Relaxed structures from a DFT study of SiI3N(C(CH3)(NCH(CH3)2))(CH(CH3)2) adsorbed on Ni/Si-terminated NiSi(111)

They can include metastable forms and reference structures, such as a clean host or a free molecule. Learned potentials proposed many of the starting structures, and made any amorphous part.

A slab (C8H17I3N2Ni56Si65), relaxed in rev-vdW-DF2 with the first 68 atoms held:
151
Lattice="12.7812 0 0 -2.3901 12.0786 0 0 0 27.5" pbc="T T F"
Si 12.391 1.375 6
Si 5.402 4.395 6
Si 11.195 7.415 6
Si 4.207 10.434 6
Ni 7.761 0.351 6.214
Ni 0.773 3.371 6.214
Ni 6.566 6.391 6.214
Ni -0.422 9.41 6.214
Si 2.795 2.331 6.349
Si 8.588 5.351 6.349
Si 1.6 8.37 6.349
Si 7.393 11.39 6.349
Si 8.068 2.721 6.425
Si 1.08 5.741 6.425
Si 6.873 8.76 6.425
Si -0.115 11.78 6.425
Ni 10.09 1.681 6.56
Ni 3.102 4.701 6.56
Ni 8.895 7.721 6.56
Ni 1.907 10.74 6.56
Si 5.46 0.657 6.774
Si 11.253 3.677 6.774
Si 4.265 6.697 6.774
Si 10.058 9.716 6.774
Ni 4.741 2.824 7.511
Ni 10.534 5.844 7.511
Ni 3.546 8.863 7.511
Ni 9.339 11.883 7.511
Ni 1.213 1.257 7.78
Ni 7.007 4.277 7.78
Ni 0.018 7.296 7.78
Ni 5.811 10.316 7.78
Si 7.483 0.404 8.517
Si 0.494 3.424 8.517
Si 6.288 6.443 8.517
Si -0.701 9.463 8.517
Ni 8.646 2.4 8.731
Ni 1.658 5.42 8.731
Ni 7.451 8.439 8.731
Ni 0.463 11.459 8.731
Si 10.668 1.36 8.866
Si 3.16 1.75 8.942
Si 3.68 4.379 8.866
Si 8.953 4.77 8.942
Si 9.473 7.399 8.866
Si 1.965 7.789 8.942
Si 2.485 10.419 8.866
Si 7.758 10.809 8.942
Ni 5.182 0.71 9.077
Ni 10.975 3.73 9.077
Ni 3.987 6.749 9.077
Ni 9.78 9.769 9.077
Si 6.345 2.706 9.291
Si -0.643 5.725 9.291
Si 5.15 8.745 9.291
Si -1.838 11.765 9.291
Ni -0.167 1.853 10.028
Ni 5.627 4.873 10.028
Ni -1.362 7.892 10.028
Ni 4.432 10.912 10.028
Ni 9.087 0.286 10.296
Ni 2.099 3.305 10.296
Ni 7.892 6.325 10.296
Ni 0.903 9.345 10.296
Si 8.368 2.453 11.033
Si 1.38 5.472 11.033
Si 7.173 8.492 11.033
Si 0.185 11.512 11.033
Ni 3.741 1.417 11.228
Ni 9.524 4.435 11.185
Ni 2.53 7.463 11.226
Ni 8.317 10.505 11.245
Si 5.781 0.37 11.443
Si 11.532 3.377 11.423
Si 4.54 6.398 11.409
Si 10.331 9.425 11.415
Si 11.02 0.79 11.476
Si 4.032 3.784 11.49
Si 9.814 6.807 11.501
Si 2.833 9.837 11.474
Ni 6.061 2.739 11.581
Ni -0.942 5.76 11.573
Ni 4.853 8.781 11.566
Ni -2.132 11.808 11.58
Si 1.449 1.726 11.79
Si 7.235 4.743 11.777
Si 0.243 7.76 11.792
Si 6.019 10.789 11.77
Ni 0.698 3.907 12.535
Ni 6.485 6.925 12.528
Ni -0.499 9.942 12.525
Ni 7.7 0.915 12.677
Ni 2.941 5.347 12.85
Ni 1.745 11.383 12.844
Ni 9.947 2.329 12.875
Ni 8.736 8.378 12.863
Si 9.214 4.443 13.521
Si 3.433 1.377 13.623
Si 2.213 7.4 13.626
Si 7.975 10.441 13.598
Ni 11.51 0.452 13.709
Ni 4.492 3.5 13.732
Ni 10.303 6.522 13.739
Ni 3.306 9.509 13.701
Si -0.558 5.355 13.948
Si 5.235 8.373 13.905
Si -1.734 11.387 13.934
Ni 1.068 1.592 13.984
Si 6.403 2.377 13.953
Si 11.918 2.831 14.011
Ni 6.835 4.658 13.962
Si 4.891 5.867 14.006
Ni -0.143 7.642 13.986
Si 10.703 8.886 14.023
Ni 5.631 10.672 13.957
Si 3.671 11.883 14.018
Si 1.087 9.567 14.24
Si 2.271 3.534 14.262
Si 8.071 6.571 14.272
Si 9.342 0.505 14.394
H 8.318 2.995 15.624
H 10.039 3.328 15.868
H 8.149 9.887 15.998
H 5.641 10.124 16.167
N 9.356 0.599 16.38
C 9.11 3.035 16.394
H 9.208 11.166 16.648
C 8.318 10.558 16.855
C 9.272 1.728 17.06
H 8.85 3.817 17.115
C 5.809 10.579 17.158
C 7.09 11.402 17.189
H 4.922 11.173 17.415
H 11.466 3.57 17.703
H 8.53 9.914 17.723
H 11.957 1.03 17.839
I 5.97 1.801 17.839
H 5.903 9.758 17.887
H 7.215 11.758 18.216
N 9.32 1.757 18.482
C 11.108 3.547 18.744
C 11.71 1.111 18.909
H 10.329 4.31 18.87
C 10.619 2.153 19.142
H 11.425 0.121 19.289
H -0.157 1.425 19.433
Si 7.859 1.816 19.406
H 11.957 3.819 19.387
H 10.376 2.168 20.219
I 7.744 3.864 20.789
I 5.413 11.965 20.953

A slab (C8H17I3N2Ni56Si65), relaxed in rev-vdW-DF2 with the first 68 atoms held:
151
Lattice="12.7812 0 0 -2.3901 12.0786 0 0 0 27.5" pbc="T T F"
Si 12.391 1.375 6
Si 5.402 4.395 6
Si 11.195 7.415 6
Si 4.207 10.434 6
Ni 7.761 0.351 6.214
Ni 0.773 3.371 6.214
Ni 6.566 6.391 6.214
Ni -0.422 9.41 6.214
Si 2.795 2.331 6.349
Si 8.588 5.351 6.349
Si 1.6 8.37 6.349
Si 7.393 11.39 6.349
Si 8.068 2.721 6.425
Si 1.08 5.741 6.425
Si 6.873 8.76 6.425
Si -0.115 11.78 6.425
Ni 10.09 1.681 6.56
Ni 3.102 4.701 6.56
Ni 8.895 7.721 6.56
Ni 1.907 10.74 6.56
Si 5.46 0.657 6.774
Si 11.253 3.677 6.774
Si 4.265 6.697 6.774
Si 10.058 9.716 6.774
Ni 4.741 2.824 7.511
Ni 10.534 5.844 7.511
Ni 3.546 8.863 7.511
Ni 9.339 11.883 7.511
Ni 1.213 1.257 7.78
Ni 7.007 4.277 7.78
Ni 0.018 7.296 7.78
Ni 5.811 10.316 7.78
Si 7.483 0.404 8.517
Si 0.494 3.424 8.517
Si 6.288 6.443 8.517
Si -0.701 9.463 8.517
Ni 8.646 2.4 8.731
Ni 1.658 5.42 8.731
Ni 7.451 8.439 8.731
Ni 0.463 11.459 8.731
Si 10.668 1.36 8.866
Si 3.16 1.75 8.942
Si 3.68 4.379 8.866
Si 8.953 4.77 8.942
Si 9.473 7.399 8.866
Si 1.965 7.789 8.942
Si 2.485 10.419 8.866
Si 7.758 10.809 8.942
Ni 5.182 0.71 9.077
Ni 10.975 3.73 9.077
Ni 3.987 6.749 9.077
Ni 9.78 9.769 9.077
Si 6.345 2.706 9.291
Si -0.643 5.725 9.291
Si 5.15 8.745 9.291
Si -1.838 11.765 9.291
Ni -0.167 1.853 10.028
Ni 5.627 4.873 10.028
Ni -1.362 7.892 10.028
Ni 4.432 10.912 10.028
Ni 9.087 0.286 10.296
Ni 2.099 3.305 10.296
Ni 7.892 6.325 10.296
Ni 0.903 9.345 10.296
Si 8.368 2.453 11.033
Si 1.38 5.472 11.033
Si 7.173 8.492 11.033
Si 0.185 11.512 11.033
Ni 3.725 1.424 11.226
Ni 9.512 4.466 11.245
Ni 2.546 7.456 11.228
Ni 8.33 10.475 11.185
Si 5.735 0.359 11.409
Si 11.526 3.386 11.415
Si 4.586 6.41 11.443
Si 10.337 9.417 11.423
Si 11.009 0.768 11.501
Si 4.028 3.797 11.475
Si 9.825 6.83 11.476
Si 2.836 9.824 11.49
Ni 6.048 2.742 11.566
Ni -0.937 5.769 11.579
Ni 4.866 8.778 11.581
Ni -2.137 11.8 11.573
Si 1.438 1.721 11.792
Si 7.214 4.75 11.771
Si 0.254 7.765 11.79
Si 6.04 10.782 11.776
Ni 7.68 0.887 12.529
Ni 0.696 3.903 12.525
Ni -0.497 9.947 12.535
Ni 6.505 6.955 12.678
Ni 2.941 5.345 12.844
Ni 1.746 11.387 12.85
Ni 9.931 2.339 12.863
Ni 8.753 8.37 12.875
Si 8.018 10.482 13.52
Si 3.409 1.363 13.626
Si 9.17 4.402 13.597
Si 2.238 7.417 13.623
Ni 11.498 0.483 13.739
Ni 4.503 3.472 13.703
Ni 10.317 6.492 13.706
Ni 3.296 9.541 13.731
Si 6.431 2.336 13.905
Si -0.537 5.348 13.933
Si -1.753 11.394 13.948
Ni 1.053 1.603 13.986
Si 11.899 2.848 14.023
Ni 6.827 4.635 13.96
Si 4.867 5.845 14.021
Ni -0.127 7.632 13.984
Si 5.205 8.415 13.953
Si 10.723 8.871 14.013
Ni 5.639 10.697 13.961
Si 3.695 11.908 14.006
Si 2.283 3.529 14.24
Si 9.266 0.532 14.272
Si 1.075 9.575 14.262
Si 8.149 6.547 14.393
H 7.089 9.02 15.629
H 8.806 9.384 15.847
H 9.384 3.864 15.995
H 6.877 4.08 16.177
N 8.175 6.645 16.378
C 7.89 9.076 16.388
H 10.435 5.153 16.636
C 9.552 4.538 16.849
C 8.085 7.775 17.055
H 7.628 9.856 17.11
C 7.046 4.537 17.166
C 8.319 5.372 17.189
H 6.155 5.123 17.428
H 9.774 3.897 17.717
H 10.253 9.667 17.654
H 10.792 7.138 17.765
H 7.152 3.718 17.895
I 4.797 7.812 17.894
H 8.448 5.732 18.215
N 8.159 7.811 18.475
C 9.918 9.634 18.702
C 10.57 7.21 18.842
H 9.127 10.381 18.848
C 9.465 8.23 19.106
H 10.312 6.213 19.222
H -1.29 7.539 19.343
H 10.775 9.922 19.328
Si 6.715 7.852 19.427
H 9.248 8.236 20.189
I 6.597 9.898 20.811
I 6.708 5.922 20.973

A slab (C8H17I3N2Ni56Si65), relaxed in rev-vdW-DF2 with the first 68 atoms held:
151
Lattice="12.7812 0 0 -2.3901 12.0786 0 0 0 27.5" pbc="T T F"
Si 12.391 1.375 6
Si 5.402 4.395 6
Si 11.195 7.415 6
Si 4.207 10.434 6
Ni 7.761 0.351 6.214
Ni 0.773 3.371 6.214
Ni 6.566 6.391 6.214
Ni -0.422 9.41 6.214
Si 2.795 2.331 6.349
Si 8.588 5.351 6.349
Si 1.6 8.37 6.349
Si 7.393 11.39 6.349
Si 8.068 2.721 6.425
Si 1.08 5.741 6.425
Si 6.873 8.76 6.425
Si -0.115 11.78 6.425
Ni 10.09 1.681 6.56
Ni 3.102 4.701 6.56
Ni 8.895 7.721 6.56
Ni 1.907 10.74 6.56
Si 5.46 0.657 6.774
Si 11.253 3.677 6.774
Si 4.265 6.697 6.774
Si 10.058 9.716 6.774
Ni 4.741 2.824 7.511
Ni 10.534 5.844 7.511
Ni 3.546 8.863 7.511
Ni 9.339 11.883 7.511
Ni 1.213 1.257 7.78
Ni 7.007 4.277 7.78
Ni 0.018 7.296 7.78
Ni 5.811 10.316 7.78
Si 7.483 0.404 8.517
Si 0.494 3.424 8.517
Si 6.288 6.443 8.517
Si -0.701 9.463 8.517
Ni 8.646 2.4 8.731
Ni 1.658 5.42 8.731
Ni 7.451 8.439 8.731
Ni 0.463 11.459 8.731
Si 10.668 1.36 8.866
Si 3.16 1.75 8.942
Si 3.68 4.379 8.866
Si 8.953 4.77 8.942
Si 9.473 7.399 8.866
Si 1.965 7.789 8.942
Si 2.485 10.419 8.866
Si 7.758 10.809 8.942
Ni 5.182 0.71 9.077
Ni 10.975 3.73 9.077
Ni 3.987 6.749 9.077
Ni 9.78 9.769 9.077
Si 6.345 2.706 9.291
Si -0.643 5.725 9.291
Si 5.15 8.745 9.291
Si -1.838 11.765 9.291
Ni -0.167 1.853 10.028
Ni 5.627 4.873 10.028
Ni -1.362 7.892 10.028
Ni 4.432 10.912 10.028
Ni 9.087 0.286 10.296
Ni 2.099 3.305 10.296
Ni 7.892 6.325 10.296
Ni 0.903 9.345 10.296
Si 8.368 2.453 11.033
Si 1.38 5.472 11.033
Si 7.173 8.492 11.033
Si 0.185 11.512 11.033
Ni 3.724 1.425 11.227
Ni 9.512 4.466 11.246
Ni 2.547 7.455 11.227
Ni 8.328 10.475 11.186
Si 5.733 0.358 11.409
Si 11.526 3.386 11.415
Si 4.586 6.408 11.447
Si 10.338 9.42 11.416
Si 11.01 0.769 11.501
Si 4.027 3.799 11.475
Si 9.824 6.831 11.474
Si 2.837 9.822 11.491
Ni 6.047 2.743 11.566
Ni -0.938 5.77 11.579
Ni 4.867 8.777 11.583
Ni -2.136 11.8 11.574
Si 1.437 1.722 11.793
Si 7.215 4.749 11.769
Si 0.257 7.765 11.789
Si 6.037 10.783 11.778
Ni 7.679 0.884 12.526
Ni 0.694 3.905 12.526
Ni -0.494 9.947 12.536
Ni 6.507 6.952 12.673
Ni 2.944 5.347 12.848
Ni 9.93 2.339 12.863
Ni 8.748 8.37 12.875
Ni 1.745 11.384 12.851
Si 8.01 10.485 13.52
Si 3.404 1.359 13.627
Si 9.167 4.4 13.601
Si 2.235 7.415 13.623
Ni 11.494 0.483 13.739
Ni 4.499 3.468 13.702
Ni 10.307 6.491 13.704
Ni 3.301 9.534 13.73
Si 6.422 2.326 13.902
Si -0.545 5.35 13.934
Si -1.758 11.394 13.949
Ni 1.049 1.603 13.985
Si 11.896 2.848 14.022
Ni 6.823 4.623 13.953
Si 4.873 5.843 14.03
Ni -0.128 7.631 13.983
Si 5.219 8.414 13.957
Si 10.723 8.868 13.983
Ni 5.641 10.695 13.967
Si 3.696 11.902 14.007
Si 2.281 3.528 14.237
Si 9.262 0.535 14.272
Si 1.08 9.571 14.268
Si 8.136 6.537 14.396
H 8.617 9.195 15.606
H 9.51 3.961 15.999
H 6.888 9.209 15.961
H 6.998 3.943 16.18
N 8.102 6.633 16.374
C 7.89 9.08 16.425
H 10.44 5.319 16.699
C 9.602 4.63 16.869
C 7.991 7.756 17.063
C 7.098 4.439 17.16
C 8.304 5.37 17.189
H 5.539 7.116 17.164
H 8.019 9.881 17.162
H 6.152 4.954 17.372
H 9.845 3.996 17.736
I -1.615 8.339 17.69
H 7.246 3.65 17.915
H 5.306 8.672 18.003
H 8.42 5.734 18.215
C 5.432 7.589 18.151
N 7.898 7.777 18.483
H 4.509 7.197 18.601
C 6.603 7.305 19.095
H 6.676 6.214 19.265
Si 9.351 8.187 19.356
H 6.213 9.066 20.311
C 6.343 7.982 20.436
I 9.229 10.343 20.559
H 5.417 7.567 20.859
I 9.844 6.364 20.971
H 7.143 7.804 21.167

A slab (C8H17I3N2Ni56Si65), relaxed in rev-vdW-DF2 with the first 68 atoms held:
151
Lattice="12.7812 0 0 -2.3901 12.0786 0 0 0 27.5" pbc="T T F"
Si 12.391 1.375 6
Si 5.402 4.395 6
Si 11.195 7.415 6
Si 4.207 10.434 6
Ni 7.761 0.351 6.214
Ni 0.773 3.371 6.214
Ni 6.566 6.391 6.214
Ni -0.422 9.41 6.214
Si 2.795 2.331 6.349
Si 8.588 5.351 6.349
Si 1.6 8.37 6.349
Si 7.393 11.39 6.349
Si 8.068 2.721 6.425
Si 1.08 5.741 6.425
Si 6.873 8.76 6.425
Si -0.115 11.78 6.425
Ni 10.09 1.681 6.56
Ni 3.102 4.701 6.56
Ni 8.895 7.721 6.56
Ni 1.907 10.74 6.56
Si 5.46 0.657 6.774
Si 11.253 3.677 6.774
Si 4.265 6.697 6.774
Si 10.058 9.716 6.774
Ni 4.741 2.824 7.511
Ni 10.534 5.844 7.511
Ni 3.546 8.863 7.511
Ni 9.339 11.883 7.511
Ni 1.213 1.257 7.78
Ni 7.007 4.277 7.78
Ni 0.018 7.296 7.78
Ni 5.811 10.316 7.78
Si 7.483 0.404 8.517
Si 0.494 3.424 8.517
Si 6.288 6.443 8.517
Si -0.701 9.463 8.517
Ni 8.646 2.4 8.731
Ni 1.658 5.42 8.731
Ni 7.451 8.439 8.731
Ni 0.463 11.459 8.731
Si 10.668 1.36 8.866
Si 3.16 1.75 8.942
Si 3.68 4.379 8.866
Si 8.953 4.77 8.942
Si 9.473 7.399 8.866
Si 1.965 7.789 8.942
Si 2.485 10.419 8.866
Si 7.758 10.809 8.942
Ni 5.182 0.71 9.077
Ni 10.975 3.73 9.077
Ni 3.987 6.749 9.077
Ni 9.78 9.769 9.077
Si 6.345 2.706 9.291
Si -0.643 5.725 9.291
Si 5.15 8.745 9.291
Si -1.838 11.765 9.291
Ni -0.167 1.853 10.028
Ni 5.627 4.873 10.028
Ni -1.362 7.892 10.028
Ni 4.432 10.912 10.028
Ni 9.087 0.286 10.296
Ni 2.099 3.305 10.296
Ni 7.892 6.325 10.296
Ni 0.903 9.345 10.296
Si 8.368 2.453 11.033
Si 1.38 5.472 11.033
Si 7.173 8.492 11.033
Si 0.185 11.512 11.033
Ni 3.731 1.416 11.186
Ni 9.518 4.444 11.226
Ni 2.524 7.485 11.247
Ni 8.34 10.475 11.227
Si 5.739 0.359 11.42
Si 11.527 3.377 11.408
Si 4.539 6.405 11.416
Si 10.379 9.429 11.444
Si 11.02 0.764 11.491
Si 4.021 3.788 11.501
Si 9.821 6.818 11.473
Si 2.837 9.849 11.476
Ni 6.047 2.741 11.573
Ni -0.942 5.761 11.563
Ni 4.856 8.789 11.582
Ni -2.122 11.797 11.582
Si 1.442 1.722 11.777
Si 7.231 4.741 11.792
Si 0.227 7.769 11.771
Si 6.049 10.784 11.788
Ni 7.687 0.888 12.534
Ni 0.692 3.904 12.526
Ni 6.489 6.923 12.527
Ni -0.484 9.974 12.679
Ni 9.928 2.327 12.85
Ni 8.734 8.364 12.844
Ni 2.944 5.357 12.865
Ni 1.762 11.388 12.877
Si 3.421 1.421 13.524
Si 9.201 4.381 13.626
Si 2.187 7.421 13.603
Si 8.032 10.437 13.621
Ni 11.48 0.48 13.732
Ni 4.51 3.501 13.738
Ni 10.295 6.49 13.7
Ni 3.329 9.512 13.708
Si 6.433 2.337 13.947
Si -0.561 5.35 13.896
Si 5.255 8.368 13.938
Ni 1.041 1.638 13.962
Si 11.879 2.846 14.006
Ni 6.846 4.623 13.986
Si 4.911 5.866 14.024
Ni -0.158 7.652 13.958
Si 10.66 8.863 14.02
Ni 5.667 10.652 13.981
Si -1.779 11.436 13.958
Si 3.734 11.892 13.998
Si 8.076 6.549 14.241
Si 9.259 0.515 14.265
Si 2.277 3.55 14.271
Si 1.162 9.568 14.389
H 2.607 0.006 15.616
H 4.314 0.363 15.975
H 2.501 6.976 16.036
H -0.046 7.044 16.095
C 3.353 0.031 16.423
N 1.192 9.666 16.377
H 3.454 8.216 16.887
C 2.558 7.584 16.952
H 3.689 10.502 16.952
C 0.026 7.546 17.075
C 1.163 10.795 17.059
H 3.065 0.785 17.167
H -0.887 8.136 17.231
C 1.285 8.393 17.194
H 6.159 0.011 17.759
H 0.068 6.755 17.842
H 2.683 6.884 17.793
C 3.81 11.001 17.924
I -2.006 10.976 17.996
H 1.312 8.739 18.231
H 4.816 10.753 18.291
N 1.38 10.847 18.465
C 2.778 10.572 18.966
H 2.878 9.484 19.144
Si -0.031 11.051 19.464
H 5.399 0.308 20.143
C 3.048 11.296 20.28
H 4.058 11.026 20.621
I 2.267 1.117 20.682
I -0.138 9.176 21.082
H 2.349 11.014 21.078
